Relaxed surfaces of CoSn2 (I4/mcm)

Miller indices refer to the conventional cell with roughly a = 6.3 Å, c = 5.4 Å. A slab's termination, or an adsorbate's site, needn't be the most stable one. Unless it was free, the lattice is the bulk crystal's, which may come from another functional.

A (110) slab (12 Co and 24 Sn atoms), relaxed in r2SCAN:
36
Lattice="5.4519 0 0 0 8.938 0 0 0 27.687" pbc="T T F"
Sn 2.726 4.35 7.243
Sn 0 8.819 7.243
Sn 2.726 1.51 7.924
Sn 0 5.979 7.924
Co 1.361 0.006 9.521
Co 4.09 0.006 9.521
Co 1.365 4.475 9.521
Co 4.087 4.475 9.521
Sn 0 2.256 9.785
Sn 2.726 6.725 9.785
Sn 2.726 3.697 11.63
Sn 0 8.166 11.63
Sn 2.726 0.769 11.654
Sn 0 5.238 11.654
Sn 0 2.216 13.043
Sn 2.726 6.685 13.043
Co 1.372 0 13.843
Co 4.08 0 13.843
Co 1.354 4.469 13.843
Co 4.098 4.469 13.843
Sn 2.726 2.253 14.644
Sn 0 6.722 14.644
Sn 0 3.7 16.033
Sn 2.726 8.169 16.033
Sn 0 0.772 16.057
Sn 2.726 5.241 16.057
Sn 2.726 2.212 17.902
Sn 0 6.681 17.902
Co 1.365 4.463 18.166
Co 4.087 4.463 18.166
Co 1.361 8.932 18.166
Co 4.09 8.932 18.166
Sn 0 2.959 19.763
Sn 2.726 7.428 19.763
Sn 0 0.119 20.444
Sn 2.726 4.588 20.444

A (101) slab (12 Co and 24 Sn atoms), relaxed in r2SCAN:
36
Lattice="6.3201 0 0 0 8.3466 0 0 0 25.2851" pbc="T T F"
Sn 4.991 1.28 7.144
Sn 1.831 5.453 7.144
Sn 1.927 0.795 7.617
Co 3.204 3.198 7.62
Sn 5.087 4.968 7.617
Co 0.044 7.372 7.62
Sn 1.004 3.302 9.126
Sn 4.164 7.475 9.126
Co 6.319 0.867 9.616
Co 3.159 5.04 9.616
Sn 4.244 2.567 9.902
Sn 1.084 6.74 9.902
Sn 2.114 0.987 11.25
Sn 5.274 5.16 11.25
Co 6.319 2.681 11.615
Co 3.158 6.855 11.615
Sn 5.248 0.174 11.934
Sn 2.088 4.348 11.934
Sn 4.232 2.774 13.351
Sn 1.072 6.948 13.351
Co 3.162 0.267 13.671
Co 0.002 4.441 13.671
Sn 1.046 1.962 14.035
Sn 4.206 6.135 14.035
Sn 5.236 0.382 15.383
Sn 2.076 4.555 15.383
Co 3.161 2.082 15.669
Co 0.001 6.255 15.669
Sn 5.316 3.82 16.16
Sn 2.156 7.994 16.16
Sn 1.233 2.154 17.668
Co 3.116 3.924 17.665
Sn 4.393 6.327 17.668
Co 6.276 8.097 17.665
Sn 4.489 1.669 18.141
Sn 1.329 5.842 18.141

A (100) slab (8 Co and 16 Sn atoms), relaxed in r2SCAN:
24
Lattice="5.4519 0 0 0 6.3201 0 0 0 25.8719" pbc="T T F"
Sn 2.726 1.627 7.046
Sn 0 4.693 7.046
Co 1.363 0 8.425
Co 4.089 0 8.425
Sn 0 2.135 8.865
Sn 2.726 4.185 8.865
Sn 2.726 1.136 10.308
Sn 0 5.184 10.308
Co 1.363 3.16 11.337
Co 4.089 3.16 11.337
Sn 0 1.062 12.331
Sn 2.726 5.258 12.331
Sn 2.726 2.098 13.541
Sn 0 4.222 13.541
Co 1.363 0 14.534
Co 4.089 0 14.534
Sn 0 2.024 15.564
Sn 2.726 4.296 15.564
Sn 2.726 1.025 17.007
Sn 0 5.295 17.007
Co 1.363 3.16 17.447
Co 4.089 3.16 17.447
Sn 0 1.533 18.826
Sn 2.726 4.787 18.826

A (211) slab (20 Co and 40 Sn atoms), relaxed in r2SCAN:
60
Lattice="8.3466 0 0 1.2246 10.3976 0 0 0 25.5717" pbc="T T F"
Sn 1.682 0.666 7.118
Sn 2.294 5.865 7.118
Sn 6.319 1.176 7.52
Co 6.146 3.885 7.477
Sn 6.931 6.375 7.52
Co 6.758 9.084 7.477
Sn 3.735 2.866 7.575
Sn 4.347 8.065 7.575
Sn 0.413 3.379 8.108
Sn 1.025 8.578 8.108
Co 3.952 0.188 8.493
Co 4.564 5.387 8.493
Co 2.161 1.844 9.636
Co 2.774 7.043 9.636
Sn 6.233 3.894 10.009
Sn 6.846 9.093 10.009
Sn 7.983 0.977 10.104
Sn 8.595 6.176 10.104
Sn 2.758 4.397 10.187
Sn 3.371 9.596 10.187
Sn 4.631 1.537 10.698
Sn 5.243 6.736 10.698
Co 8.7 3.523 10.886
Co 9.312 8.722 10.886
Co 6.926 5.172 12.188
Co 7.539 10.37 12.188
Sn 2.02 1.972 12.364
Sn 2.632 7.171 12.364
Sn 7.026 2.495 12.783
Sn 4.382 4.291 12.788
Sn 7.639 7.694 12.783
Sn 4.994 9.49 12.788
Sn 1.041 4.814 13.207
Sn 1.654 10.012 13.207
Co 4.482 1.614 13.383
Co 5.094 6.813 13.383
Co 2.709 3.263 14.686
Co 3.321 8.462 14.686
Sn 6.165 0.05 14.874
Sn 6.777 5.249 14.874
Sn 0.303 2.389 15.384
Sn 0.915 7.588 15.384
Sn 2.813 0.61 15.468
Sn 3.425 5.809 15.468
Sn 5.175 2.892 15.562
Sn 5.787 8.091 15.562
Co 0.9 4.942 15.936
Co 1.512 10.141 15.936
Co 6.844 1.399 17.079
Co 7.456 6.598 17.079
Sn 2.648 3.407 17.463
Sn 3.261 8.606 17.463
Sn 7.673 3.92 17.997
Sn 8.285 9.119 17.997
Sn 4.477 0.411 18.052
Co 5.262 2.901 18.095
Sn 5.089 5.61 18.052
Co 5.874 8.1 18.095
Sn 0.767 0.921 18.454
Sn 1.379 6.119 18.454

A (312) slab (28 Co and 56 Sn atoms), relaxed in r2SCAN:
84
Lattice="10.4695 0 0 -4.7915 12.905 0 0 0 25.5626" pbc="T T F"
Co -2.998 11.847 7.449
Co 2.237 11.847 7.449
Sn -0.31 12.216 7.402
Sn 4.925 12.216 7.402
Sn 2.232 1.522 7.612
Sn 7.467 1.522 7.612
Sn 0.54 7.718 7.957
Sn 5.775 7.718 7.957
Sn -1.832 9.627 8.102
Sn 3.403 9.627 8.102
Co 0.79 10.227 8.84
Co 6.024 10.227 8.84
Co 3.029 3.589 9.015
Co 8.264 3.589 9.015
Sn 0.465 4.111 9.092
Sn 5.7 4.111 9.092
Sn -2.043 6.294 9.166
Sn 3.192 6.294 9.166
Sn 4.416 1.448 9.748
Sn 9.651 1.448 9.748
Sn -3.155 12.29 9.931
Sn 2.079 12.29 9.931
Co -0.718 8.437 10.312
Co 4.517 8.437 10.312
Co 1.735 2.04 10.423
Co 6.97 2.04 10.423
Sn 1.918 8.887 10.79
Sn 7.153 8.887 10.79
Sn -0.631 11.121 10.896
Sn 4.604 11.121 10.896
Sn 0.449 6.205 11.305
Sn 5.684 6.205 11.305
Sn 3.039 4.164 11.558
Sn 8.273 4.164 11.558
Co -2.157 6.766 11.906
Co 3.078 6.766 11.906
Co 0.285 0.36 11.992
Co 5.52 0.36 11.992
Sn 2.93 0.854 12.533
Sn 8.165 0.854 12.533
Sn 0.335 3.027 12.551
Sn 5.569 3.027 12.551
Sn -0.778 8.83 13.012
Sn 4.457 8.83 13.012
Sn -3.373 11.003 13.03
Sn 1.861 11.003 13.03
Co -0.728 11.497 13.571
Co 4.507 11.497 13.571
Co 1.714 5.091 13.656
Co 6.948 5.091 13.656
Sn 1.753 7.693 14.004
Sn 6.988 7.693 14.004
Sn -0.892 5.652 14.257
Sn 4.342 5.652 14.257
Sn 0.187 0.735 14.667
Sn 5.422 0.735 14.667
Sn 2.873 2.97 14.772
Sn 8.108 2.97 14.772
Co -2.178 9.817 15.14
Co 3.056 9.817 15.14
Co 0.274 3.419 15.25
Co 5.509 3.419 15.25
Sn -2.079 12.472 15.631
Sn 3.155 12.472 15.631
Sn 0.375 10.409 15.815
Sn 5.61 10.409 15.815
Sn 1.6 5.563 16.397
Sn 6.835 5.563 16.397
Sn -0.909 7.746 16.471
Sn 4.326 7.746 16.471
Co 1.763 8.267 16.548
Co 6.997 8.267 16.548
Co 4.002 1.63 16.723
Co 9.237 1.63 16.723
Sn 1.389 2.23 17.461
Sn 6.623 2.23 17.461
Sn -0.983 4.138 17.606
Sn 4.252 4.138 17.606
Sn -2.675 10.335 17.95
Sn 2.559 10.335 17.95
Co 2.555 0.009 18.114
Co 7.79 0.009 18.114
Sn 0.31 12.545 18.16
Sn 5.544 12.545 18.16

A (112) slab (20 Co and 40 Sn atoms), relaxed in r2SCAN:
60
Lattice="8.938 0 0 0 10.4695 0 0 0 25.1439" pbc="T T F"
Sn 2.234 2.612 6.792
Sn 2.234 7.847 6.792
Sn 5.012 1.146 7.71
Sn 8.395 1.146 7.71
Sn 5.012 6.381 7.71
Sn 8.395 6.381 7.71
Co 0.094 3.785 8.265
Co 4.375 3.785 8.265
Co 0.094 9.019 8.265
Co 4.375 9.019 8.265
Sn 2.234 5.18 8.422
Sn 2.234 10.414 8.422
Sn 6.703 3.66 9.265
Sn 6.703 8.894 9.265
Co 4.472 5.016 10.249
Co 8.935 5.016 10.249
Co 4.472 10.251 10.249
Co 8.935 10.251 10.249
Sn 0.783 2.351 10.284
Sn 3.686 2.351 10.284
Sn 0.783 7.585 10.284
Sn 3.686 7.585 10.284
Sn 6.703 1.159 10.945
Sn 6.703 6.394 10.945
Sn 2.234 5.041 11.774
Sn 2.234 10.276 11.774
Co 4.476 1.153 12.572
Co 8.931 1.153 12.572
Sn 5.25 3.77 12.572
Sn 8.157 3.77 12.572
Co 4.476 6.388 12.572
Co 8.931 6.388 12.572
Sn 5.25 9.005 12.572
Sn 8.157 9.005 12.572
Sn 2.234 2.5 13.37
Sn 2.234 7.735 13.37
Sn 6.703 1.147 14.199
Sn 6.703 6.381 14.199
Co 4.472 2.525 14.895
Co 8.935 2.525 14.895
Sn 0.783 5.19 14.86
Sn 3.686 5.19 14.86
Co 4.472 7.76 14.895
Co 8.935 7.76 14.895
Sn 0.783 10.425 14.86
Sn 3.686 10.425 14.86
Sn 6.703 3.881 15.879
Sn 6.703 9.116 15.879
Sn 2.234 2.361 16.722
Sn 2.234 7.596 16.722
Co 0.094 3.756 16.879
Co 4.375 3.756 16.879
Co 0.094 8.991 16.879
Co 4.375 8.991 16.879
Sn 5.012 1.159 17.434
Sn 8.395 1.159 17.434
Sn 5.012 6.394 17.434
Sn 8.395 6.394 17.434
Sn 2.234 4.929 18.352
Sn 2.234 10.163 18.352

A (321) slab (28 Co and 56 Sn atoms), relaxed in r2SCAN with the first 30 atoms held:
84
Lattice="10.4695 0 0 1.8627 12.4645 0 0 0 25.8229" pbc="T T F"
Sn 0.488 0.212 11.169
Sn 5.723 0.212 11.169
Co 3.549 10.238 11.312
Co 8.783 10.238 11.312
Sn 0.633 3.645 11.45
Sn 5.868 3.645 11.45
Sn 3.182 2.194 12.008
Sn 8.417 2.194 12.008
Co 2.129 8.066 12.146
Co 7.364 8.066 12.146
Sn 3.327 5.627 12.289
Sn 8.562 5.627 12.289
Sn 4.747 8.331 12.838
Sn 9.981 8.331 12.838
Co 5.944 5.893 12.981
Co 11.179 5.893 12.981
Sn 4.891 11.765 13.119
Sn 10.126 11.765 13.119
Sn 2.206 10.313 13.677
Sn 7.441 10.313 13.677
Co 4.525 3.721 13.815
Co 9.76 3.721 13.815
Sn 0.488 1.282 13.957
Sn 5.723 1.282 13.957
Sn 1.908 3.986 14.507
Sn 7.142 3.986 14.507
Co 3.106 1.548 14.649
Co 8.34 1.548 14.649
Sn 2.052 7.42 14.788
Sn 7.287 7.42 14.788
Sn 4.844 6.045 7.137
Sn 10.079 6.045 7.137
Co 3.509 8.34 7.41
Co 8.744 8.34 7.41
Sn 6.163 8.81 7.536
Sn 11.397 8.81 7.536
Sn 4.295 0.124 8.049
Sn 9.53 0.124 8.049
Co 2.144 6.416 8.097
Co 7.379 6.416 8.097
Sn 3.612 10.86 8.573
Sn 8.847 10.86 8.573
Sn 1.868 1.892 8.833
Sn 7.103 1.892 8.833
Co 0.812 4.44 8.921
Co 6.047 4.44 8.921
Sn 3.434 4.454 9.339
Sn 8.669 4.454 9.339
Co 4.575 2.141 9.737
Co 9.81 2.141 9.737
Sn 3.476 7.999 9.921
Sn 8.711 7.999 9.921
Sn 6.002 6.591 10.386
Sn 11.237 6.591 10.386
Sn 6.156 10.007 10.424
Sn 11.39 10.007 10.424
Co 4.95 12.42 10.524
Co 10.185 12.42 10.524
Sn 4.582 5.986 15.201
Sn 9.817 5.986 15.201
Co 3.532 11.822 15.405
Co 8.767 11.822 15.405
Sn 4.644 9.429 15.735
Sn 9.878 9.429 15.735
Sn 6.168 12.056 16.193
Sn 11.403 12.056 16.193
Co 2.054 9.608 16.294
Co 7.288 9.608 16.294
Sn 4.441 3.102 16.522
Sn 9.675 3.102 16.522
Sn 1.79 1.553 17.048
Sn 7.024 1.553 17.048
Co 5.87 7.505 17.061
Co 11.105 7.505 17.061
Sn 1.903 5.143 17.466
Sn 7.137 5.143 17.466
Co 4.559 5.575 17.687
Co 9.794 5.575 17.687
Sn 3.268 7.824 18.13
Sn 8.502 7.824 18.13
Sn 3.366 11.203 18.135
Sn 8.6 11.203 18.135
Sn 6.101 9.537 18.857
Sn 11.336 9.537 18.857

A (332) slab (32 Co and 64 Sn atoms), relaxed in r2SCAN:
96
Lattice="8.938 0 0 0 18.6385 0 0 0 23.4367" pbc="T T F"
Sn 2.234 9.084 6.86
Sn 2.234 18.403 6.86
Sn 0.467 5.721 6.955
Sn 4.002 5.721 6.955
Sn 0.467 15.041 6.955
Sn 4.002 15.041 6.955
Sn 2.234 2.874 7.094
Sn 2.234 12.193 7.094
Co 0.161 1.393 7.515
Co 4.308 1.393 7.515
Co 0.161 10.713 7.515
Co 4.308 10.713 7.515
Sn 6.703 2.036 8.053
Sn 6.703 11.355 8.053
Sn 6.703 5.085 8.182
Sn 6.703 14.404 8.182
Sn 5.139 8.283 8.308
Sn 8.268 8.283 8.308
Sn 5.139 17.602 8.308
Sn 8.268 17.602 8.308
Co 0.024 3.54 8.541
Co 4.445 3.54 8.541
Co 0.024 12.859 8.541
Co 4.445 12.859 8.541
Sn 2.234 7.561 9.52
Sn 2.234 16.88 9.52
Sn 2.234 4.506 9.731
Co 4.482 5.93 9.684
Co 8.925 5.93 9.684
Sn 2.234 13.825 9.731
Co 4.482 15.25 9.684
Co 8.925 15.25 9.684
Sn 0.786 1.298 9.961
Sn 3.683 1.298 9.961
Sn 0.786 10.617 9.961
Sn 3.683 10.617 9.961
Sn 6.703 0.688 10.906
Sn 6.703 6.837 10.89
Sn 6.703 10.007 10.906
Sn 6.703 16.156 10.89
Co 4.472 8.326 10.984
Co 8.935 8.326 10.984
Co 4.472 17.645 10.984
Co 8.935 17.645 10.984
Sn 5.243 3.711 11.137
Sn 8.164 3.711 11.137
Sn 5.243 13.03 11.137
Sn 8.164 13.03 11.137
Sn 0.774 6.106 12.299
Sn 3.695 6.106 12.299
Sn 0.774 15.425 12.299
Sn 3.695 15.425 12.299
Co 0.003 1.491 12.453
Co 4.466 1.491 12.453
Sn 2.234 2.98 12.547
Sn 2.234 9.13 12.531
Co 0.003 10.81 12.453
Co 4.466 10.81 12.453
Sn 2.234 12.299 12.547
Sn 2.234 18.449 12.531
Sn 5.255 8.52 13.475
Sn 8.152 8.52 13.475
Sn 5.255 17.839 13.475
Sn 8.152 17.839 13.475
Sn 6.703 5.311 13.706
Sn 6.703 14.63 13.706
Co 0.013 3.887 13.752
Co 4.456 3.887 13.752
Co 0.013 13.206 13.752
Co 4.456 13.206 13.752
Sn 6.703 2.256 13.917
Sn 6.703 11.575 13.917
Co 4.493 6.278 14.896
Co 8.914 6.278 14.896
Co 4.493 15.597 14.896
Co 8.914 15.597 14.896
Sn 0.67 1.534 15.128
Sn 3.799 1.534 15.128
Sn 0.67 10.853 15.128
Sn 3.799 10.853 15.128
Sn 2.234 4.732 15.255
Sn 2.234 14.052 15.255
Sn 2.234 7.781 15.384
Sn 2.234 17.1 15.384
Co 4.63 8.424 15.921
Co 8.777 8.424 15.921
Co 4.63 17.743 15.921
Co 8.777 17.743 15.921
Sn 6.703 6.943 16.343
Sn 6.703 16.263 16.343
Sn 4.936 4.096 16.481
Sn 8.471 4.096 16.481
Sn 4.936 13.415 16.481
Sn 8.471 13.415 16.481
Sn 6.703 0.733 16.577
Sn 6.703 10.052 16.577

A (301) slab (24 Co and 48 Sn atoms), relaxed in r2SCAN:
72
Lattice="6.3201 0 0 0 17.5342 0 0 0 26.0753" pbc="T T F"
Sn 4.465 2.947 7.097
Sn 1.305 11.714 7.097
Sn 1.674 5.193 7.824
Sn 4.834 13.96 7.824
Co 6.228 1.23 7.944
Co 3.068 9.997 7.944
Sn 1.05 8.322 8.108
Sn 4.21 17.089 8.108
Co 0.001 3.56 8.777
Co 3.161 12.327 8.777
Sn 2.212 2.138 8.924
Sn 4.415 7.939 8.91
Sn 5.373 10.906 8.924
Sn 1.255 16.707 8.91
Sn 4.21 4.829 9.619
Co 0.057 6.376 9.605
Sn 1.05 13.596 9.619
Co 3.217 15.143 9.605
Sn 5.139 1.859 10.26
Sn 1.979 10.626 10.26
Co 3.165 0.218 10.66
Co 0.005 8.986 10.66
Sn 2.135 7.303 10.895
Sn 5.295 16.07 10.895
Sn 1.109 4.354 10.987
Sn 4.269 13.122 10.987
Co 3.141 2.844 11.673
Co 6.301 11.612 11.673
Sn 5.327 6.855 11.949
Sn 2.167 15.622 11.949
Sn 1.093 1.045 11.989
Sn 4.253 9.812 11.989
Co 3.157 5.379 12.572
Co 6.317 14.146 12.572
Sn 5.284 3.641 12.992
Sn 2.124 12.408 12.992
Sn 4.196 0.57 13.084
Sn 1.036 9.337 13.084
Co 3.163 7.599 13.503
Co 0.003 16.367 13.503
Sn 2.067 3.166 14.086
Sn 0.993 6.123 14.126
Sn 5.227 11.933 14.086
Sn 4.153 14.89 14.126
Co 0.019 1.367 14.402
Co 3.179 10.134 14.402
Sn 5.211 8.624 15.089
Sn 2.051 17.391 15.089
Sn 4.185 5.675 15.18
Sn 1.025 14.442 15.18
Co 6.315 3.993 15.415
Co 3.155 12.76 15.415
Sn 4.341 2.352 15.816
Sn 1.181 11.119 15.816
Co 6.263 6.602 16.471
Sn 2.11 8.149 16.456
Co 3.103 15.369 16.471
Sn 5.27 16.916 16.456
Sn 0.948 2.073 17.152
Sn 1.905 5.039 17.166
Sn 4.108 10.84 17.152
Sn 5.065 13.806 17.166
Co 3.159 0.651 17.298
Co 6.319 9.418 17.298
Sn 5.27 4.657 17.967
Sn 2.11 13.424 17.967
Co 3.252 2.981 18.131
Co 0.092 11.748 18.131
Sn 4.646 7.786 18.251
Sn 1.486 16.553 18.251
Sn 5.015 1.264 18.978
Sn 1.855 10.031 18.978
